Relaxed structures from a DFT study of Re at the Σ17 (530)[001] symmetric tilt grain boundary in bcc Mo

They can include metastable forms and reference structures, such as a clean host or a free molecule. Learned potentials proposed many of the starting structures, and made any amorphous part.

A periodic cell (143 Mo and 1 Re atoms), relaxed in r2SCAN with the first 24 atoms held:
144
Lattice="9.4523 0 0 4.7262 9.186 0 0 0 26.3686" pbc="T T T"
Mo 3.284 4.9 0.523
Mo 6.435 4.9 0.523
Mo 9.585 4.9 0.523
Mo 4.811 7.105 0.649
Mo 7.962 7.105 0.649
Mo 11.112 7.105 0.649
Mo 2.116 0.154 1.606
Mo 5.267 0.154 1.606
Mo 8.418 0.154 1.606
Mo 3.649 2.293 1.946
Mo 6.8 2.293 1.946
Mo 9.951 2.293 1.946
Mo 6.012 6.886 24.422
Mo 9.163 6.886 24.422
Mo 12.314 6.886 24.422
Mo 4.479 4.747 24.763
Mo 7.63 4.747 24.763
Mo 10.781 4.747 24.763
Mo 2.448 2.512 25.72
Mo 5.598 2.512 25.72
Mo 8.749 2.512 25.72
Mo 0.921 0.307 25.845
Mo 4.072 0.307 25.845
Mo 7.223 0.307 25.845
Mo 5.046 4.45 2.58
Mo 8.197 4.449 2.582
Mo 11.347 4.45 2.581
Mo 3.478 6.646 3.042
Mo 6.629 6.646 3.041
Mo 9.78 6.646 3.041
Mo 5.145 8.767 3.648
Mo 8.295 8.766 3.647
Mo 11.446 8.767 3.647
Mo 1.991 1.783 4.176
Mo 5.142 1.783 4.177
Mo 8.293 1.782 4.177
Mo 3.54 3.929 4.7
Mo 6.691 3.93 4.701
Mo 9.841 3.93 4.7
Mo 5.113 6.091 5.234
Mo 8.264 6.091 5.236
Mo 11.414 6.091 5.234
Mo 6.698 8.248 5.79
Mo 9.85 8.248 5.79
Mo 13.001 8.248 5.793
Mo 3.548 1.228 6.316
Mo 6.7 1.229 6.316
Mo 9.85 1.231 6.318
Mo 1.963 3.39 6.874
Mo 5.114 3.39 6.874
Mo 8.265 3.391 6.875
Mo 3.54 5.554 7.396
Mo 6.689 5.556 7.399
Mo 9.842 5.554 7.396
Mo 5.124 7.71 7.947
Mo 11.429 7.71 7.944
Mo 8.276 7.709 7.951
Mo 1.97 0.686 8.487
Mo 5.122 0.688 8.486
Mo 8.274 0.69 8.487
Mo 3.522 2.837 9.014
Mo 6.672 2.836 9.016
Mo 9.822 2.841 9.024
Mo 5.096 5.03 9.55
Mo 8.248 5.029 9.549
Mo 11.393 5.032 9.55
Mo 6.758 7.152 10.145
Mo 9.903 7.157 10.125
Mo 13.057 7.154 10.133
Mo 0.458 0.168 10.605
Mo 3.608 0.179 10.599
Mo 6.761 0.17 10.598
Mo 1.871 2.313 11.238
Mo 5.022 2.306 11.25
Mo 8.173 2.321 11.255
Mo 3.401 4.463 11.594
Mo 6.556 4.455 11.599
Mo 9.692 4.495 11.614
Re 8.458 6.733 12.39
Mo 5.384 6.683 12.505
Mo 11.657 6.692 12.469
Mo 10.091 8.857 12.641
Mo 6.926 8.891 12.653
Mo 13.231 8.874 12.653
Mo 10.945 4.239 13.717
Mo 4.627 4.262 13.711
Mo 7.817 4.338 13.71
Mo 3.071 2.074 13.829
Mo 6.228 2.089 13.831
Mo 9.371 2.08 13.828
Mo 5.74 9.014 14.789
Mo 8.894 9.002 14.775
Mo 12.04 9.009 14.782
Mo 10.513 6.848 15.098
Mo 4.221 6.866 15.112
Mo 7.382 6.862 15.09
Mo 2.841 4.711 15.781
Mo 5.993 4.716 15.773
Mo 9.146 4.696 15.801
Mo 4.398 2.518 16.225
Mo 7.547 2.527 16.215
Mo 10.7 2.515 16.233
Mo 2.725 0.398 16.822
Mo 5.871 0.398 16.82
Mo 9.021 0.403 16.827
Mo 9.032 7.385 17.347
Mo 12.18 7.388 17.349
Mo 5.879 7.39 17.351
Mo 4.343 5.246 17.882
Mo 7.49 5.248 17.882
Mo 10.647 5.245 17.889
Mo 2.768 3.079 18.424
Mo 5.919 3.08 18.421
Mo 9.068 3.078 18.43
Mo 1.181 0.927 18.972
Mo 4.332 0.927 18.97
Mo 7.482 0.929 18.969
Mo 4.33 7.953 19.494
Mo 7.481 7.952 19.493
Mo 10.631 7.952 19.494
Mo 5.914 5.796 20.052
Mo 9.065 5.796 20.053
Mo 12.216 5.796 20.053
Mo 4.337 3.629 20.578
Mo 7.486 3.63 20.579
Mo 10.638 3.629 20.58
Mo 2.752 1.477 21.131
Mo 5.903 1.477 21.131
Mo 9.053 1.476 21.133
Mo 5.904 8.503 21.668
Mo 9.055 8.503 21.668
Mo 12.206 8.503 21.668
Mo 4.357 6.359 22.19
Mo 7.508 6.359 22.191
Mo 10.659 6.359 22.191
Mo 2.788 4.159 22.725
Mo 5.939 4.16 22.724
Mo 9.089 4.16 22.724
Mo 1.124 2.04 23.329
Mo 4.275 2.041 23.329
Mo 7.425 2.041 23.33
Mo 7.416 9.032 23.785
Mo 10.567 9.032 23.786
Mo 13.718 9.031 23.786

A slab (143 Mo and 1 Re atoms), relaxed in r2SCAN with the first 24 atoms held:
144
Lattice="9.4523 0 0 4.7262 9.186 0 0 0 38.2" pbc="T T F"
Mo 6.023 6.921 17.161
Mo 9.173 6.921 17.161
Mo 12.324 6.921 17.161
Mo 4.504 4.785 17.497
Mo 7.655 4.785 17.497
Mo 10.805 4.785 17.497
Mo 2.467 2.535 18.453
Mo 5.617 2.535 18.453
Mo 8.768 2.535 18.453
Mo 0.922 0.34 18.576
Mo 4.073 0.34 18.576
Mo 7.224 0.34 18.576
Mo 3.309 4.919 19.626
Mo 6.46 4.919 19.626
Mo 9.611 4.919 19.626
Mo 4.865 7.111 19.786
Mo 8.016 7.111 19.786
Mo 11.166 7.111 19.786
Mo 2.136 0.156 20.697
Mo 5.287 0.156 20.697
Mo 8.438 0.156 20.697
Mo 3.657 2.296 21.05
Mo 6.808 2.296 21.05
Mo 9.958 2.296 21.05
Mo 4.354 4.058 6.493
Mo 7.505 4.057 6.493
Mo 10.655 4.057 6.493
Mo 2.773 2.101 6.913
Mo 5.924 2.101 6.913
Mo 9.075 2.101 6.913
Mo 5.922 9.108 7.472
Mo 9.073 9.107 7.472
Mo 12.224 9.107 7.472
Mo 4.345 6.979 7.935
Mo 7.496 6.979 7.935
Mo 10.647 6.979 7.935
Mo 2.772 4.778 8.416
Mo 5.923 4.778 8.416
Mo 9.074 4.778 8.417
Mo 4.348 2.586 9.037
Mo 7.499 2.586 9.037
Mo 10.65 2.586 9.037
Mo 2.77 0.433 9.54
Mo 5.92 0.433 9.541
Mo 9.071 0.433 9.541
Mo 5.922 7.448 10.056
Mo 9.073 7.448 10.056
Mo 12.224 7.448 10.056
Mo 4.35 5.302 10.604
Mo 7.501 5.302 10.604
Mo 10.652 5.302 10.604
Mo 2.771 3.144 11.171
Mo 5.921 3.144 11.171
Mo 9.072 3.144 11.171
Mo 1.195 0.974 11.715
Mo 4.346 0.974 11.715
Mo 7.496 0.974 11.715
Mo 4.346 8.009 12.23
Mo 7.497 8.009 12.23
Mo 10.647 8.009 12.23
Mo 5.926 5.857 12.777
Mo 9.076 5.857 12.777
Mo 12.227 5.857 12.777
Mo 4.348 3.685 13.319
Mo 7.499 3.685 13.319
Mo 10.65 3.685 13.32
Mo 2.765 1.529 13.872
Mo 5.916 1.529 13.872
Mo 9.067 1.529 13.872
Mo 5.919 8.548 14.403
Mo 9.069 8.548 14.403
Mo 12.22 8.548 14.403
Mo 4.373 6.406 14.928
Mo 7.524 6.406 14.928
Mo 10.674 6.406 14.928
Mo 2.802 4.208 15.452
Mo 5.952 4.208 15.453
Mo 9.103 4.208 15.452
Mo 1.131 2.083 16.062
Mo 4.281 2.083 16.062
Mo 7.432 2.083 16.062
Mo 7.426 9.075 16.515
Mo 10.577 9.075 16.515
Mo 13.727 9.075 16.515
Mo 5.074 4.442 21.682
Mo 8.225 4.442 21.68
Mo 11.376 4.442 21.68
Mo 3.503 6.641 22.146
Mo 6.654 6.641 22.146
Mo 9.805 6.64 22.145
Mo 5.164 8.767 22.749
Mo 8.315 8.767 22.748
Mo 11.466 8.767 22.748
Mo 2.011 1.775 23.276
Mo 5.162 1.775 23.277
Mo 8.313 1.775 23.276
Mo 3.561 3.918 23.798
Mo 6.711 3.918 23.798
Mo 9.862 3.919 23.799
Mo 5.133 6.085 24.332
Mo 8.284 6.085 24.328
Mo 11.435 6.085 24.328
Mo 6.717 8.243 24.885
Mo 9.867 8.242 24.884
Mo 13.018 8.244 24.885
Mo 3.567 1.226 25.428
Mo 6.718 1.226 25.428
Mo 9.869 1.226 25.429
Mo 1.988 3.38 25.973
Mo 5.138 3.379 25.974
Mo 8.288 3.38 25.972
Mo 3.566 5.531 26.484
Mo 6.71 5.531 26.483
Mo 9.864 5.532 26.487
Mo 5.137 7.7 27.035
Mo 8.287 7.7 27.031
Mo 11.439 7.7 27.031
Mo 1.991 0.673 27.607
Mo 5.142 0.67 27.602
Mo 8.293 0.673 27.607
Mo 9.864 2.812 28.142
Mo 3.563 2.813 28.151
Mo 6.714 2.813 28.151
Mo 5.137 4.986 28.668
Mo 8.281 4.99 28.652
Mo 11.444 4.99 28.653
Mo 6.717 7.139 29.168
Mo 9.866 7.149 29.165
Mo 13.014 7.14 29.169
Mo 0.414 0.148 29.797
Mo 3.562 0.143 29.792
Mo 6.717 0.143 29.792
Mo 5.136 2.347 30.27
Mo 1.968 2.356 30.288
Mo 8.305 2.356 30.287
Re 9.865 4.5 30.647
Mo 3.553 4.476 30.725
Mo 6.725 4.478 30.725
Mo 8.311 6.641 31.302
Mo 11.422 6.64 31.302
Mo 5.141 6.653 31.289
Mo 6.722 8.614 31.709
Mo 9.871 8.598 31.721
Mo 13.02 8.615 31.708

A slab (143 Mo and 1 Re atoms), relaxed in r2SCAN with the first 24 atoms held:
144
Lattice="9.4523 0 0 4.7262 9.186 0 0 0 38.2" pbc="T T F"
Mo 6.023 6.921 17.161
Mo 9.173 6.921 17.161
Mo 12.324 6.921 17.161
Mo 4.504 4.785 17.497
Mo 7.655 4.785 17.497
Mo 10.805 4.785 17.497
Mo 2.467 2.535 18.453
Mo 5.617 2.535 18.453
Mo 8.768 2.535 18.453
Mo 0.922 0.34 18.576
Mo 4.073 0.34 18.576
Mo 7.224 0.34 18.576
Mo 3.309 4.919 19.626
Mo 6.46 4.919 19.626
Mo 9.611 4.919 19.626
Mo 4.865 7.111 19.786
Mo 8.016 7.111 19.786
Mo 11.166 7.111 19.786
Mo 2.136 0.156 20.697
Mo 5.287 0.156 20.697
Mo 8.438 0.156 20.697
Mo 3.657 2.296 21.05
Mo 6.808 2.296 21.05
Mo 9.958 2.296 21.05
Mo 4.354 4.058 6.493
Mo 7.505 4.058 6.493
Mo 10.655 4.058 6.493
Mo 2.773 2.101 6.913
Mo 5.924 2.101 6.913
Mo 9.075 2.101 6.913
Mo 5.922 9.107 7.472
Mo 9.073 9.107 7.472
Mo 12.224 9.107 7.472
Mo 4.345 6.979 7.935
Mo 7.496 6.979 7.935
Mo 10.647 6.979 7.935
Mo 2.772 4.778 8.417
Mo 5.923 4.778 8.417
Mo 9.074 4.778 8.417
Mo 4.349 2.586 9.037
Mo 7.5 2.586 9.037
Mo 10.65 2.586 9.037
Mo 2.77 0.433 9.541
Mo 5.921 0.433 9.541
Mo 9.072 0.433 9.541
Mo 5.922 7.447 10.056
Mo 9.073 7.447 10.056
Mo 12.224 7.447 10.056
Mo 4.35 5.302 10.604
Mo 7.501 5.302 10.604
Mo 10.652 5.302 10.604
Mo 2.771 3.144 11.171
Mo 5.922 3.144 11.171
Mo 9.072 3.144 11.171
Mo 1.195 0.974 11.715
Mo 4.346 0.974 11.715
Mo 7.497 0.974 11.715
Mo 4.346 8.009 12.23
Mo 7.497 8.009 12.23
Mo 10.648 8.009 12.23
Mo 5.926 5.857 12.777
Mo 9.076 5.857 12.777
Mo 12.227 5.857 12.777
Mo 4.348 3.685 13.319
Mo 7.499 3.685 13.32
Mo 10.65 3.685 13.32
Mo 2.766 1.529 13.872
Mo 5.916 1.529 13.872
Mo 9.067 1.529 13.872
Mo 5.919 8.548 14.403
Mo 9.07 8.548 14.403
Mo 12.22 8.548 14.403
Mo 4.373 6.406 14.928
Mo 7.524 6.406 14.928
Mo 10.674 6.406 14.928
Mo 2.802 4.208 15.453
Mo 5.952 4.208 15.453
Mo 9.103 4.208 15.453
Mo 1.131 2.083 16.062
Mo 4.282 2.083 16.062
Mo 7.432 2.083 16.062
Mo 7.426 9.074 16.515
Mo 10.577 9.074 16.515
Mo 13.728 9.074 16.515
Mo 5.074 4.442 21.68
Mo 8.225 4.442 21.679
Mo 11.376 4.442 21.68
Mo 3.503 6.64 22.148
Mo 6.654 6.64 22.149
Mo 9.805 6.64 22.148
Mo 5.165 8.767 22.747
Mo 8.316 8.767 22.747
Mo 11.467 8.767 22.748
Mo 2.012 1.774 23.275
Mo 5.164 1.774 23.273
Mo 8.314 1.774 23.273
Mo 3.561 3.919 23.798
Mo 6.711 3.918 23.801
Mo 9.862 3.919 23.798
Mo 5.134 6.086 24.329
Mo 8.284 6.086 24.329
Mo 11.435 6.085 24.33
Mo 6.716 8.24 24.885
Mo 9.867 8.24 24.885
Mo 13.018 8.24 24.885
Mo 3.568 1.226 25.426
Mo 6.718 1.224 25.428
Mo 9.867 1.226 25.426
Mo 1.988 3.381 25.971
Mo 5.143 3.381 25.967
Mo 8.286 3.381 25.968
Mo 3.563 5.526 26.489
Mo 6.713 5.53 26.491
Mo 9.864 5.526 26.489
Mo 5.137 7.699 27.037
Mo 8.289 7.699 27.036
Mo 11.439 7.696 27.035
Mo 1.992 0.665 27.589
Mo 5.142 0.67 27.598
Mo 8.293 0.669 27.597
Mo 3.568 2.814 28.144
Mo 9.86 2.814 28.143
Mo 6.715 2.816 28.153
Mo 5.137 4.986 28.668
Mo 8.288 4.987 28.668
Mo 11.438 4.989 28.665
Mo 6.716 7.142 29.173
Mo 9.867 7.133 29.169
Mo 13.016 7.133 29.169
Mo 6.715 0.147 29.788
Mo 0.42 0.152 29.796
Mo 3.558 0.153 29.796
Re 1.988 2.356 30.186
Mo 5.124 2.343 30.264
Mo 8.302 2.344 30.263
Mo 3.547 4.47 30.744
Mo 6.714 4.482 30.736
Mo 9.881 4.469 30.745
Mo 5.139 6.66 31.287
Mo 8.293 6.659 31.285
Mo 11.443 6.651 31.292
Mo 9.872 8.614 31.709
Mo 13.02 8.608 31.713
Mo 6.719 8.68 31.693

A slab (143 Mo and 1 Re atoms), relaxed in r2SCAN with the first 24 atoms held:
144
Lattice="9.4523 0 0 4.7262 9.186 0 0 0 38.2" pbc="T T F"
Mo 6.023 6.921 17.161
Mo 9.173 6.921 17.161
Mo 12.324 6.921 17.161
Mo 4.504 4.785 17.497
Mo 7.655 4.785 17.497
Mo 10.805 4.785 17.497
Mo 2.467 2.535 18.453
Mo 5.617 2.535 18.453
Mo 8.768 2.535 18.453
Mo 0.922 0.34 18.576
Mo 4.073 0.34 18.576
Mo 7.224 0.34 18.576
Mo 3.309 4.919 19.626
Mo 6.46 4.919 19.626
Mo 9.611 4.919 19.626
Mo 4.865 7.111 19.786
Mo 8.016 7.111 19.786
Mo 11.166 7.111 19.786
Mo 2.136 0.156 20.697
Mo 5.287 0.156 20.697
Mo 8.438 0.156 20.697
Mo 3.657 2.296 21.05
Mo 6.808 2.296 21.05
Mo 9.958 2.296 21.05
Mo 4.353 4.056 6.493
Mo 7.504 4.056 6.493
Mo 10.655 4.056 6.493
Mo 2.773 2.098 6.913
Mo 5.924 2.098 6.913
Mo 9.074 2.098 6.913
Mo 5.922 9.105 7.471
Mo 9.073 9.105 7.471
Mo 12.223 9.105 7.471
Mo 4.345 6.977 7.935
Mo 7.496 6.977 7.935
Mo 10.646 6.977 7.935
Mo 2.772 4.776 8.416
Mo 5.923 4.776 8.416
Mo 9.073 4.776 8.416
Mo 4.348 2.584 9.037
Mo 7.499 2.584 9.037
Mo 10.65 2.584 9.037
Mo 2.769 0.431 9.54
Mo 5.92 0.431 9.54
Mo 9.071 0.431 9.54
Mo 5.922 7.446 10.056
Mo 9.073 7.446 10.056
Mo 12.223 7.446 10.056
Mo 4.35 5.3 10.603
Mo 7.501 5.3 10.603
Mo 10.652 5.3 10.603
Mo 2.77 3.143 11.171
Mo 5.921 3.143 11.171
Mo 9.072 3.143 11.171
Mo 1.195 0.973 11.714
Mo 4.345 0.973 11.714
Mo 7.496 0.973 11.714
Mo 4.346 8.008 12.23
Mo 7.497 8.008 12.23
Mo 10.647 8.008 12.23
Mo 5.925 5.855 12.777
Mo 9.076 5.855 12.777
Mo 12.227 5.855 12.777
Mo 4.348 3.684 13.319
Mo 7.499 3.684 13.319
Mo 10.65 3.684 13.319
Mo 2.765 1.528 13.872
Mo 5.916 1.528 13.872
Mo 9.067 1.528 13.872
Mo 5.918 8.547 14.403
Mo 9.069 8.547 14.403
Mo 12.22 8.547 14.403
Mo 4.372 6.405 14.927
Mo 7.523 6.405 14.927
Mo 10.674 6.405 14.927
Mo 2.801 4.208 15.453
Mo 5.952 4.208 15.453
Mo 9.103 4.208 15.453
Mo 1.131 2.083 16.062
Mo 4.282 2.083 16.062
Mo 7.432 2.083 16.062
Mo 7.426 9.074 16.515
Mo 10.577 9.074 16.515
Mo 13.727 9.074 16.515
Mo 5.074 4.442 21.681
Mo 8.225 4.442 21.681
Mo 11.376 4.441 21.681
Mo 3.504 6.639 22.147
Mo 6.654 6.639 22.147
Mo 9.805 6.639 22.147
Mo 5.165 8.766 22.747
Mo 8.316 8.766 22.746
Mo 11.467 8.766 22.746
Mo 2.013 1.774 23.275
Mo 5.163 1.774 23.276
Mo 8.314 1.774 23.275
Mo 3.562 3.919 23.8
Mo 6.713 3.918 23.8
Mo 9.863 3.918 23.8
Mo 5.135 6.085 24.333
Mo 8.286 6.083 24.33
Mo 11.437 6.083 24.33
Mo 6.718 8.239 24.884
Mo 9.868 8.238 24.884
Mo 13.019 8.239 24.884
Mo 3.571 1.225 25.424
Mo 6.718 1.226 25.424
Mo 9.87 1.225 25.425
Mo 1.99 3.377 25.972
Mo 5.14 3.38 25.973
Mo 8.29 3.377 25.973
Mo 3.564 5.528 26.492
Mo 6.716 5.528 26.492
Mo 9.866 5.523 26.491
Mo 5.14 7.702 27.038
Mo 8.292 7.697 27.031
Mo 11.44 7.697 27.031
Mo 1.994 0.667 27.595
Mo 5.145 0.669 27.595
Mo 8.295 0.667 27.594
Mo 9.866 2.807 28.15
Mo 3.566 2.814 28.151
Mo 6.715 2.814 28.151
Mo 5.14 4.99 28.666
Mo 8.291 4.983 28.667
Mo 11.441 4.983 28.667
Mo 6.718 7.144 29.166
Mo 9.868 7.137 29.166
Mo 13.019 7.143 29.165
Mo 3.564 0.146 29.782
Mo 6.72 0.146 29.783
Re 0.415 0.157 29.782
Mo 1.974 2.326 30.258
Mo 8.305 2.328 30.258
Mo 5.139 2.35 30.264
Mo 3.568 4.489 30.736
Mo 6.714 4.489 30.737
Mo 9.868 4.481 30.733
Mo 5.144 6.663 31.273
Mo 8.299 6.657 31.29
Mo 11.442 6.658 31.29
Mo 9.874 8.607 31.708
Mo 6.713 8.65 31.69
Mo 13.035 8.65 31.691

A slab (143 Mo and 1 Re atoms), relaxed in r2SCAN with the first 24 atoms held:
144
Lattice="9.4523 0 0 4.7262 9.186 0 0 0 38.2" pbc="T T F"
Mo 6.023 6.921 17.161
Mo 9.173 6.921 17.161
Mo 12.324 6.921 17.161
Mo 4.504 4.785 17.497
Mo 7.655 4.785 17.497
Mo 10.805 4.785 17.497
Mo 2.467 2.535 18.453
Mo 5.617 2.535 18.453
Mo 8.768 2.535 18.453
Mo 0.922 0.34 18.576
Mo 4.073 0.34 18.576
Mo 7.224 0.34 18.576
Mo 3.309 4.919 19.626
Mo 6.46 4.919 19.626
Mo 9.611 4.919 19.626
Mo 4.865 7.111 19.786
Mo 8.016 7.111 19.786
Mo 11.166 7.111 19.786
Mo 2.136 0.156 20.697
Mo 5.287 0.156 20.697
Mo 8.438 0.156 20.697
Mo 3.657 2.296 21.05
Mo 6.808 2.296 21.05
Mo 9.958 2.296 21.05
Mo 4.354 4.057 6.493
Mo 7.504 4.057 6.493
Mo 10.655 4.057 6.493
Mo 2.773 2.1 6.913
Mo 5.924 2.1 6.913
Mo 9.075 2.1 6.913
Mo 5.922 9.107 7.472
Mo 9.073 9.106 7.472
Mo 12.224 9.107 7.472
Mo 4.345 6.978 7.935
Mo 7.496 6.978 7.935
Mo 10.647 6.978 7.935
Mo 2.772 4.777 8.416
Mo 5.923 4.777 8.416
Mo 9.074 4.777 8.416
Mo 4.348 2.585 9.037
Mo 7.499 2.585 9.037
Mo 10.65 2.585 9.037
Mo 2.77 0.432 9.54
Mo 5.92 0.432 9.54
Mo 9.071 0.432 9.54
Mo 5.922 7.447 10.056
Mo 9.073 7.447 10.056
Mo 12.223 7.447 10.056
Mo 4.35 5.301 10.603
Mo 7.501 5.301 10.603
Mo 10.652 5.301 10.603
Mo 2.771 3.144 11.171
Mo 5.921 3.144 11.171
Mo 9.072 3.144 11.171
Mo 1.195 0.974 11.715
Mo 4.346 0.974 11.715
Mo 7.496 0.974 11.715
Mo 4.346 8.009 12.23
Mo 7.497 8.009 12.23
Mo 10.647 8.009 12.23
Mo 5.925 5.856 12.777
Mo 9.076 5.856 12.777
Mo 12.227 5.856 12.777
Mo 4.348 3.684 13.319
Mo 7.499 3.684 13.319
Mo 10.65 3.684 13.319
Mo 2.765 1.529 13.872
Mo 5.916 1.529 13.872
Mo 9.067 1.529 13.872
Mo 5.919 8.548 14.403
Mo 9.069 8.548 14.403
Mo 12.22 8.548 14.403
Mo 4.373 6.406 14.928
Mo 7.523 6.406 14.928
Mo 10.674 6.406 14.928
Mo 2.802 4.208 15.453
Mo 5.952 4.208 15.453
Mo 9.103 4.208 15.453
Mo 1.131 2.083 16.062
Mo 4.282 2.083 16.062
Mo 7.432 2.083 16.062
Mo 7.426 9.074 16.515
Mo 10.577 9.074 16.515
Mo 13.728 9.074 16.515
Mo 5.074 4.441 21.68
Mo 8.225 4.442 21.68
Mo 11.376 4.441 21.68
Mo 3.504 6.639 22.147
Mo 6.654 6.639 22.147
Mo 9.805 6.639 22.147
Mo 5.165 8.765 22.747
Mo 8.316 8.765 22.747
Mo 11.467 8.766 22.746
Mo 2.012 1.773 23.276
Mo 5.163 1.773 23.275
Mo 8.314 1.773 23.276
Mo 3.562 3.917 23.8
Mo 6.712 3.917 23.8
Mo 9.863 3.918 23.8
Mo 5.135 6.083 24.33
Mo 8.286 6.083 24.33
Mo 11.437 6.083 24.33
Mo 6.717 8.238 24.883
Mo 9.868 8.239 24.885
Mo 13.02 8.238 24.883
Mo 3.568 1.223 25.426
Mo 6.719 1.223 25.426
Mo 9.87 1.224 25.427
Mo 1.989 3.379 25.972
Mo 5.139 3.378 25.972
Mo 8.291 3.379 25.971
Mo 3.564 5.527 26.489
Mo 6.715 5.527 26.489
Mo 9.865 5.527 26.492
Mo 5.139 7.697 27.034
Mo 8.29 7.698 27.035
Mo 11.44 7.698 27.035
Mo 1.99 0.669 27.596
Mo 5.144 0.67 27.596
Mo 8.297 0.669 27.596
Mo 3.566 2.812 28.147
Mo 6.714 2.812 28.147
Mo 9.866 2.814 28.148
Mo 5.139 4.979 28.665
Mo 8.288 4.985 28.666
Mo 11.441 4.985 28.666
Mo 6.715 7.136 29.169
Mo 9.868 7.132 29.168
Mo 13.02 7.136 29.168
Mo 0.414 0.142 29.796
Mo 3.556 0.153 29.781
Mo 6.725 0.153 29.781
Mo 1.988 2.344 30.265
Mo 5.137 2.325 30.284
Mo 8.29 2.342 30.265
Mo 3.569 4.471 30.734
Mo 6.71 4.47 30.733
Mo 9.865 4.473 30.731
Mo 8.289 6.643 31.294
Mo 11.45 6.641 31.296
Mo 5.143 6.653 31.294
Re 9.872 8.597 31.629
Mo 6.744 8.613 31.712
Mo 13.002 8.607 31.714

A slab (144 Mo and 1 Re atoms), relaxed in r2SCAN with the first 24 atoms held:
145
Lattice="9.4523 0 0 4.7262 9.186 0 0 0 38.2" pbc="T T F"
Mo 6.023 6.921 17.161
Mo 9.173 6.921 17.161
Mo 12.324 6.921 17.161
Mo 4.504 4.785 17.497
Mo 7.655 4.785 17.497
Mo 10.805 4.785 17.497
Mo 2.467 2.535 18.453
Mo 5.617 2.535 18.453
Mo 8.768 2.535 18.453
Mo 0.922 0.34 18.576
Mo 4.073 0.34 18.576
Mo 7.224 0.34 18.576
Mo 3.309 4.919 19.626
Mo 6.46 4.919 19.626
Mo 9.611 4.919 19.626
Mo 4.865 7.111 19.786
Mo 8.016 7.111 19.786
Mo 11.166 7.111 19.786
Mo 2.136 0.156 20.697
Mo 5.287 0.156 20.697
Mo 8.438 0.156 20.697
Mo 3.657 2.296 21.05
Mo 6.808 2.296 21.05
Mo 9.958 2.296 21.05
Mo 4.354 4.058 6.493
Mo 7.504 4.058 6.493
Mo 10.655 4.057 6.493
Mo 2.773 2.1 6.913
Mo 5.924 2.1 6.913
Mo 9.075 2.1 6.913
Mo 5.922 9.107 7.471
Mo 9.073 9.107 7.471
Mo 12.224 9.107 7.471
Mo 4.345 6.978 7.935
Mo 7.496 6.978 7.935
Mo 10.647 6.978 7.935
Mo 2.772 4.777 8.416
Mo 5.923 4.778 8.416
Mo 9.074 4.777 8.416
Mo 4.348 2.585 9.037
Mo 7.499 2.585 9.037
Mo 10.65 2.585 9.037
Mo 2.77 0.432 9.54
Mo 5.92 0.432 9.54
Mo 9.071 0.432 9.54
Mo 5.922 7.447 10.056
Mo 9.073 7.447 10.056
Mo 12.224 7.447 10.056
Mo 4.35 5.301 10.604
Mo 7.501 5.301 10.603
Mo 10.652 5.301 10.603
Mo 2.771 3.144 11.171
Mo 5.921 3.144 11.171
Mo 9.072 3.144 11.171
Mo 1.195 0.974 11.715
Mo 4.346 0.974 11.715
Mo 7.496 0.974 11.714
Mo 4.346 8.009 12.23
Mo 7.497 8.009 12.23
Mo 10.647 8.009 12.23
Mo 5.925 5.856 12.777
Mo 9.076 5.856 12.777
Mo 12.227 5.856 12.777
Mo 4.348 3.685 13.319
Mo 7.499 3.685 13.319
Mo 10.65 3.685 13.319
Mo 2.765 1.529 13.872
Mo 5.916 1.529 13.872
Mo 9.067 1.529 13.872
Mo 5.919 8.548 14.402
Mo 9.069 8.548 14.403
Mo 12.22 8.548 14.403
Mo 4.372 6.406 14.927
Mo 7.523 6.406 14.927
Mo 10.674 6.406 14.928
Mo 2.802 4.208 15.452
Mo 5.953 4.208 15.453
Mo 9.103 4.208 15.453
Mo 1.131 2.083 16.061
Mo 4.282 2.083 16.062
Mo 7.432 2.083 16.062
Mo 7.426 9.075 16.516
Mo 10.576 9.074 16.515
Mo 13.727 9.074 16.515
Mo 5.074 4.442 21.68
Mo 8.224 4.443 21.683
Mo 11.376 4.443 21.683
Mo 3.505 6.642 22.145
Mo 6.656 6.641 22.145
Mo 9.807 6.64 22.148
Mo 5.167 8.766 22.748
Mo 8.318 8.764 22.743
Mo 11.468 8.763 22.741
Mo 2.012 1.774 23.276
Mo 5.163 1.777 23.284
Mo 8.316 1.775 23.276
Mo 3.561 3.921 23.799
Mo 6.716 3.922 23.801
Mo 9.864 3.919 23.8
Mo 5.137 6.08 24.332
Mo 8.287 6.083 24.334
Mo 11.437 6.084 24.334
Mo 6.719 8.239 24.883
Mo 9.869 8.236 24.883
Mo 13.019 8.241 24.884
Mo 3.571 1.224 25.419
Mo 6.718 1.221 25.418
Mo 9.871 1.231 25.429
Mo 1.993 3.384 25.968
Mo 5.141 3.384 25.984
Mo 8.29 3.384 25.968
Mo 3.565 5.536 26.498
Mo 6.714 5.538 26.503
Mo 9.866 5.525 26.496
Mo 5.141 7.694 27.024
Mo 8.292 7.695 27.039
Mo 11.442 7.694 27.038
Mo 2.004 0.676 27.587
Mo 5.146 0.66 27.58
Mo 8.285 0.679 27.589
Mo 3.579 2.826 28.132
Mo 6.706 2.822 28.132
Mo 9.867 2.832 28.164
Mo 5.138 5.007 28.684
Mo 8.285 4.977 28.684
Mo 11.446 4.977 28.682
Mo 9.87 7.126 29.169
Mo 6.726 7.162 29.193
Mo 13.012 7.16 29.19
Mo 0.417 0.114 29.701
Mo 3.575 0.148 29.766
Mo 6.712 0.149 29.768
Mo 5.144 2.367 30.222
Mo 1.994 2.307 30.328
Mo 8.287 2.312 30.339
Mo 3.551 4.476 30.744
Mo 6.731 4.474 30.742
Mo 9.87 4.529 30.832
Mo 11.424 6.647 31.296
Mo 5.149 6.717 31.298
Mo 8.314 6.655 31.304
Mo 9.87 8.578 31.738
Mo 6.691 8.755 31.76
Mo 13.06 8.759 31.754
Re 9.872 1.614 32.12
